Relaxed structures: Pnma BaI2(100) on Pm-3m SrTiO3(100)

1 cell of BaI2(100) on 4 of SrTiO3(100), with [010] along [011]; the film is strained by +4.4% and +3.2% in the plane and −3.6% along its normal. The learned potential PET-MAD placed the film on the substrate, for up to three pairs of terminations. DFT then relaxed up to 6 Å on each side of the interface, with the rest of the substrate held and the rest of the film rigid, and the same atoms of each slab alone.

The interface (10 Ba, 20 I, 60 O, 20 Sr and 20 Ti atoms), relaxed in r2SCAN+rVV10:
130
Lattice="3.902 3.902 0 -7.804 7.804 0 0 0 53.76" pbc="T T F"
O 1.948 1.948 6.655
O -1.954 5.85 6.655
O 1.948 5.85 6.655
O -1.954 9.752 6.655
Sr -3.898 3.904 6.864
Sr 0.004 3.904 6.864
Sr -7.8 7.806 6.864
Sr -3.898 7.806 6.864
O -0.001 1.949 8.601
Ti -1.95 1.952 8.556
Ti 1.952 1.952 8.556
O -1.952 3.9 8.6
O 1.95 3.9 8.6
Ti -5.852 5.854 8.556
O -3.903 5.851 8.601
Ti -1.95 5.854 8.556
O -0.001 5.851 8.601
O -5.854 7.802 8.6
O -1.952 7.802 8.6
O -3.903 9.753 8.601
Sr 0.002 0.001 10.609
O 1.95 1.949 10.567
Sr -3.9 3.903 10.609
Sr 0.002 3.903 10.609
O -1.952 5.851 10.567
O 1.95 5.851 10.567
Sr -3.9 7.805 10.609
O -1.952 9.753 10.567
Ti -1.951 1.951 12.502
O 0 1.951 12.502
Ti 1.951 1.951 12.502
O -1.951 3.902 12.502
O 1.951 3.902 12.502
Ti -5.853 5.853 12.502
O -3.902 5.853 12.502
Ti -1.951 5.853 12.502
O 0 5.853 12.502
O -5.853 7.804 12.502
O -1.951 7.804 12.502
O -3.902 9.755 12.502
Sr 0 0 14.453
O -1.951 1.951 14.453
O 1.951 1.951 14.453
Sr -3.902 3.902 14.453
Sr 0 3.902 14.453
O -5.853 5.853 14.453
O -1.951 5.853 14.453
Sr -3.902 7.804 14.453
Ti -1.951 1.951 16.404
O 0 1.951 16.404
Ti 1.951 1.951 16.404
O -1.951 3.902 16.404
O 1.951 3.902 16.404
Ti -5.853 5.853 16.404
O -3.902 5.853 16.404
Ti -1.951 5.853 16.404
O 0 5.853 16.404
O -5.853 7.804 16.404
O -1.951 7.804 16.404
O -3.902 9.755 16.404
Sr 0 0 18.355
O -1.951 1.951 18.355
O 1.951 1.951 18.355
Sr -3.902 3.902 18.355
Sr 0 3.902 18.355
O -5.853 5.853 18.355
O -1.951 5.853 18.355
Sr -3.902 7.804 18.355
O -0.005 1.874 20.29
O -1.874 3.907 20.317
O 1.841 3.909 20.282
O -3.917 5.78 20.294
Ti -1.935 5.835 20.269
Ti 1.977 5.818 20.291
O -0.005 5.951 20.308
O -5.775 7.835 20.305
O -2.054 7.822 20.299
Ti -5.826 9.731 20.259
Ti -1.935 9.733 20.346
O -3.928 9.873 20.298
O -1.987 5.893 22.196
O 1.925 1.991 22.287
Sr -3.897 3.897 22.285
Sr 0.024 3.874 22.321
O 2.01 5.786 22.265
O -5.92 5.922 22.264
Sr -7.758 7.768 22.34
Sr -3.896 7.798 22.355
O -1.976 3.947 24.021
Ti -1.896 5.797 24.015
O -0.045 5.866 24.025
Ti -1.941 1.941 24.133
O -3.919 5.884 24.069
O -1.968 7.824 24.071
Ti -5.814 9.724 24.109
O -0.046 1.976 24.335
O 1.941 3.951 24.348
Ti -5.728 5.729 24.266
O -5.934 7.878 24.297
O -3.967 9.833 24.299
Ba -0.032 0.042 26.38
I -2.518 2.533 26.965
I -5.519 5.53 27.078
I 1.61 2.303 28.474
Ba -0.828 4.745 29.011
I -2.96 6.88 30.437
I -2.181 2.197 30.986
I -6.996 7.014 31.848
Ba -4.556 4.576 32.677
Ba 1.298 2.626 32.791
I -1.142 5.061 33.62
I -4.302 8.221 34.682
I -1.072 1.087 35.073
I -4.233 4.247 36.138
Ba -6.674 6.682 36.968
Ba -0.822 4.733 37.08
I 1.621 2.295 37.907
I -3.024 6.941 38.976
I -2.354 2.369 39.361
I -6.996 7.014 40.426
Ba -4.556 4.576 41.256
Ba 1.298 2.626 41.369
I -1.142 5.061 42.198
I -4.368 8.284 43.318
I -1.075 1.105 43.755
I -4.163 4.172 44.756
Ba -0.872 4.774 45.544
Ba -6.641 6.655 45.771
I 1.452 2.471 46.863
I -3.312 7.22 47.244

The strained slab of Pnma BaI2(100) alone (10 Ba and 20 I atoms), relaxed in r2SCAN+rVV10:
30
Lattice="3.902 3.902 0 -7.804 7.804 0 0 0 33.6" pbc="T T F"
I -1.464 1.485 6.598
I -4.51 4.538 7.024
Ba -0.897 4.824 8.051
Ba -6.837 6.854 8.267
I 1.588 2.334 9.072
I -3.138 7.069 10.092
I -2.508 2.532 10.532
I -7.107 7.132 11.628
Ba -4.666 4.694 12.458
Ba 1.188 2.744 12.571
I -1.252 5.179 13.4
I -4.412 8.339 14.462
I -1.182 1.205 14.853
I -4.343 4.365 15.918
Ba -6.784 6.8 16.748
Ba -0.932 4.851 16.86
I 1.511 2.413 17.687
I -3.134 7.059 18.756
I -2.464 2.487 19.142
I -7.107 7.132 20.207
Ba -4.666 4.694 21.036
Ba 1.188 2.744 21.15
I -1.252 5.179 21.978
I -4.478 8.402 23.098
I -1.185 1.223 23.536
I -4.273 4.29 24.536
Ba -0.982 4.892 25.325
Ba -6.751 6.773 25.551
I 1.343 2.589 26.643
I -3.422 7.338 27.025

The interface (10 Ba, 20 I, 60 O, 20 Sr and 20 Ti atoms), relaxed in r2SCAN+rVV10:
130
Lattice="3.902 3.902 0 -7.804 7.804 0 0 0 56" pbc="T T F"
Ti 1.89 1.905 7.245
O 0.046 1.979 7.158
O -1.913 3.936 7.151
O 1.989 3.936 7.151
Ti -2.012 5.807 7.245
Ti 1.89 5.807 7.245
O -3.856 5.881 7.158
O 0.046 5.881 7.158
O -5.815 7.838 7.151
O -1.913 7.838 7.151
Ti -2.012 9.709 7.245
O -3.856 9.783 7.158
Sr -0.035 3.886 8.985
Sr 3.867 3.886 8.985
Sr -3.937 7.788 8.985
Sr -0.035 7.788 8.985
O -1.932 1.957 9.086
O -5.834 5.859 9.086
O -1.932 5.859 9.086
O -5.834 9.761 9.086
O 0.022 1.952 11.036
O -1.923 3.902 11.037
O 1.979 3.902 11.037
O -3.88 5.854 11.036
O 0.022 5.854 11.036
O -5.825 7.804 11.037
O -1.923 7.804 11.037
O -3.88 9.755 11.036
Ti 1.908 1.948 11.054
Ti -1.994 5.85 11.054
Ti 1.908 5.85 11.054
Ti -1.994 9.752 11.054
Sr 0 0 12.975
O -1.951 1.951 12.975
O 1.951 1.951 12.975
Sr -3.902 3.902 12.975
Sr 0 3.902 12.975
O -5.853 5.853 12.975
O -1.951 5.853 12.975
Sr -3.902 7.804 12.975
Ti -1.951 1.951 14.926
O 0 1.951 14.926
Ti 1.951 1.951 14.926
O -1.951 3.902 14.926
O 1.951 3.902 14.926
Ti -5.853 5.853 14.926
O -3.902 5.853 14.926
Ti -1.951 5.853 14.926
O 0 5.853 14.926
O -5.853 7.804 14.926
O -1.951 7.804 14.926
O -3.902 9.755 14.926
Sr 0 0 16.877
O -1.951 1.951 16.877
O 1.951 1.951 16.877
Sr -3.902 3.902 16.877
Sr 0 3.902 16.877
O -5.853 5.853 16.877
O -1.951 5.853 16.877
Sr -3.902 7.804 16.877
Ti -1.951 1.951 18.828
O 0 1.951 18.828
Ti 1.951 1.951 18.828
O -1.951 3.902 18.828
O 1.951 3.902 18.828
Ti -5.853 5.853 18.828
O -3.902 5.853 18.828
Ti -1.951 5.853 18.828
O 0 5.853 18.828
O -5.853 7.804 18.828
O -1.951 7.804 18.828
O -3.902 9.755 18.828
Sr -3.9 3.899 20.724
Sr 0.003 3.901 20.726
Sr -7.801 7.802 20.73
Sr -3.9 7.802 20.733
O 1.949 5.848 20.762
O -1.955 5.865 20.767
O -1.952 9.75 20.774
O -5.846 9.758 20.77
O 0.001 1.996 22.714
O -1.99 3.912 22.698
O 1.998 3.905 22.749
O 0.001 5.811 22.718
O -3.898 5.896 22.737
O -5.889 7.797 22.727
O -1.905 7.802 22.733
O -3.899 9.71 22.746
Ti -1.939 1.949 22.769
Ti -1.943 5.849 22.769
Ti -5.846 9.747 22.781
Ti -1.943 9.746 22.78
Sr -3.88 3.892 24.448
Sr 0.008 3.9 24.462
Sr -7.776 7.795 24.478
Sr -3.902 7.796 24.497
O 1.919 1.927 24.673
O -1.963 2.021 24.659
O -1.938 5.842 24.691
O -1.94 9.739 24.695
I 2.766 4.154 27.666
I -4.637 7.774 28.254
Ba 0.666 2.358 29.568
Ba -1.657 8.697 29.73
I 0.769 6.281 30.346
I -3.766 10.821 31.533
I -3.128 6.273 31.944
I 0.089 3.059 32.967
Ba -5.274 8.425 33.796
Ba 0.579 6.475 33.91
I -1.861 8.909 34.739
I 2.783 4.266 35.801
I -1.79 4.936 36.191
I -4.951 8.096 37.257
Ba 0.412 2.727 38.087
Ba -1.54 8.582 38.199
I 0.902 6.144 39.026
I -3.743 10.79 40.095
I -3.073 6.218 40.48
I 0.089 3.059 41.545
Ba -5.274 8.425 42.375
Ba 0.579 6.475 42.488
I -1.861 8.909 43.317
I 2.814 4.235 44.208
I -1.839 4.988 44.712
I -5.045 8.19 45.979
Ba 0.314 2.833 46.327
Ba -1.257 8.323 46.821
I 1.246 5.809 47.803
I -2.967 6.131 48.792

The strained slab of Pnma BaI2(100) alone (10 Ba and 20 I atoms), relaxed in r2SCAN+rVV10:
30
Lattice="3.902 3.902 0 -7.804 7.804 0 0 0 34.56" pbc="T T F"
I 2.877 4.145 6.637
I -4.606 7.743 7.625
Ba 0.7 2.416 8.589
Ba -1.621 8.661 9.063
I 0.822 6.224 9.457
I -3.776 10.825 10.706
I -3.023 6.166 11.207
I 0.106 3.039 12.104
Ba -5.257 8.405 12.934
Ba 0.597 6.455 13.047
I -1.843 8.89 13.876
I 2.801 4.246 14.938
I -1.773 4.916 15.329
I -4.934 8.076 16.395
Ba 0.429 2.707 17.224
Ba -1.523 8.562 17.336
I 0.919 6.124 18.163
I -3.725 10.77 19.232
I -3.056 6.198 19.618
I 0.106 3.039 20.683
Ba -5.257 8.405 21.512
Ba 0.597 6.455 21.626
I -1.843 8.89 22.454
I 2.832 4.215 23.346
I -1.822 4.968 23.85
I -5.028 8.17 25.116
Ba 0.331 2.813 25.464
Ba -1.24 8.303 25.958
I 1.263 5.79 26.941
I -2.95 6.112 27.93

The interface (10 Ba, 20 I, 60 O, 20 Sr and 20 Ti atoms), relaxed in r2SCAN+rVV10:
130
Lattice="3.902 3.902 0 -7.804 7.804 0 0 0 56" pbc="T T F"
O 0.046 1.979 7.513
O -1.913 3.936 7.506
O 1.989 3.936 7.506
O -3.856 5.881 7.513
O 0.046 5.881 7.513
O -5.815 7.838 7.506
O -1.913 7.838 7.506
O -3.856 9.783 7.513
Ti 1.89 1.905 7.6
Ti -2.012 5.807 7.6
Ti 1.89 5.807 7.6
Ti -2.012 9.709 7.6
Sr -0.035 3.886 9.34
Sr 3.867 3.886 9.34
Sr -3.937 7.788 9.34
Sr -0.035 7.788 9.34
O -1.932 1.957 9.441
O -5.834 5.859 9.441
O -1.932 5.859 9.441
O -5.834 9.761 9.441
Ti 1.908 1.948 11.409
O 0.022 1.952 11.391
O -1.923 3.902 11.392
O 1.979 3.902 11.392
Ti -1.994 5.85 11.409
Ti 1.908 5.85 11.409
O -3.88 5.854 11.391
O 0.022 5.854 11.391
O -5.825 7.804 11.392
O -1.923 7.804 11.392
O -3.88 9.755 11.391
Ti -1.994 9.752 11.409
Sr 0 0 13.33
O -1.951 1.951 13.33
O 1.951 1.951 13.33
Sr -3.902 3.902 13.33
Sr 0 3.902 13.33
O -5.853 5.853 13.33
O -1.951 5.853 13.33
Sr -3.902 7.804 13.33
Ti -1.951 1.951 15.281
O 0 1.951 15.281
Ti 1.951 1.951 15.281
O -1.951 3.902 15.281
O 1.951 3.902 15.281
Ti -5.853 5.853 15.281
O -3.902 5.853 15.281
Ti -1.951 5.853 15.281
O 0 5.853 15.281
O -5.853 7.804 15.281
O -1.951 7.804 15.281
O -3.902 9.755 15.281
Sr 0 0 17.232
O -1.951 1.951 17.232
O 1.951 1.951 17.232
Sr -3.902 3.902 17.232
Sr 0 3.902 17.232
O -5.853 5.853 17.232
O -1.951 5.853 17.232
Sr -3.902 7.804 17.232
Ti -1.951 1.951 19.183
O 0 1.951 19.183
Ti 1.951 1.951 19.183
O -1.951 3.902 19.183
O 1.951 3.902 19.183
Ti -5.853 5.853 19.183
O -3.902 5.853 19.183
Ti -1.951 5.853 19.183
O 0 5.853 19.183
O -5.853 7.804 19.183
O -1.951 7.804 19.183
O -3.902 9.755 19.183
Sr -0.002 0.003 21.087
O 1.956 1.961 21.125
Sr 0.003 3.905 21.08
O 1.952 5.837 21.117
O -1.965 5.885 21.125
Sr -3.899 7.802 21.084
Sr 0 7.803 21.087
O -1.946 9.737 21.14
O -1.978 3.912 23.02
Ti -1.943 1.969 23.124
O 0.007 1.988 23.076
O 1.985 3.908 23.123
Ti -1.942 5.846 23.138
O 0 5.827 23.077
Ti -5.851 5.853 23.134
O -3.911 5.883 23.116
O -5.878 7.797 23.065
O -1.926 7.808 23.135
O -3.899 9.726 23.081
Ti -5.846 9.755 23.132
Sr 0.018 3.91 24.816
Sr -7.788 7.815 24.837
Sr -3.91 7.809 24.809
Sr -3.876 3.895 24.861
O -1.949 2.059 25.006
O -1.944 5.783 25.036
O -5.847 9.695 25.029
O -1.999 9.796 25.095
I 2.491 4.26 27.992
I -0.47 7.289 28.349
Ba -0.876 3.693 29.433
Ba -2.856 9.695 29.367
I -6.095 8.997 30.292
I -3.023 5.934 31.352
I 1.517 5.267 31.816
I -3.095 9.9 32.834
Ba -0.655 7.462 33.664
Ba 1.297 1.61 33.777
I -1.143 4.045 34.606
I -4.303 7.205 35.668
I 2.829 3.973 36.059
I -0.332 7.133 37.125
Ba -2.773 9.568 37.954
Ba -0.822 3.717 38.066
I -6.184 9.083 38.893
I -3.025 5.925 39.962
I 1.547 5.255 40.348
I -3.095 9.9 41.413
Ba -0.655 7.462 42.242
Ba 1.297 1.61 42.356
I -1.143 4.045 43.184
I -4.369 7.268 44.304
I 2.826 3.991 44.742
I -0.262 7.058 45.742
Ba -0.873 3.758 46.531
Ba -2.74 9.541 46.757
I 1.452 1.455 47.85
I -3.313 6.204 48.231
